Relaxed crystal structures

Ra3Lu4O9 (R-3), relaxed in r2SCAN:
{"group": "R-3", "cell": {"a": 6.063, "c": 25.007}, "sites": [["Ra", "3a", 0, 0, 0], ["Ra", "6c", 0, 0, 0.4207], ["Lu", "6c", 0, 0, 0.1573], ["Lu", "6c", 0, 0, 0.2818], ["O", "9e", 0.5, 0, 0], ["O", "18f", 0.0129, 0.4689, 0.4443]]}

Ca3Lu4O9 (R3), relaxed in r2SCAN:
{"group": "R3", "cell": {"a": 5.705, "c": 24.492}, "sites": [["Ca", "3a", 0, 0, 0], ["Ca", "3a", 0, 0, 0.1749], ["Ca", "3a", 0, 0, 0.6136], ["Lu", "3a", 0, 0, 0.3047], ["Lu", "3a", 0, 0, 0.4318], ["Lu", "3a", 0, 0, 0.7441], ["Lu", "3a", 0, 0, 0.8695], ["O", "9b", 0.0083, 0.6174, 0.5893], ["O", "9b", 0.0111, 0.3919, 0.029], ["O", "9b", 0.0501, 0.6913, 0.4715]]}
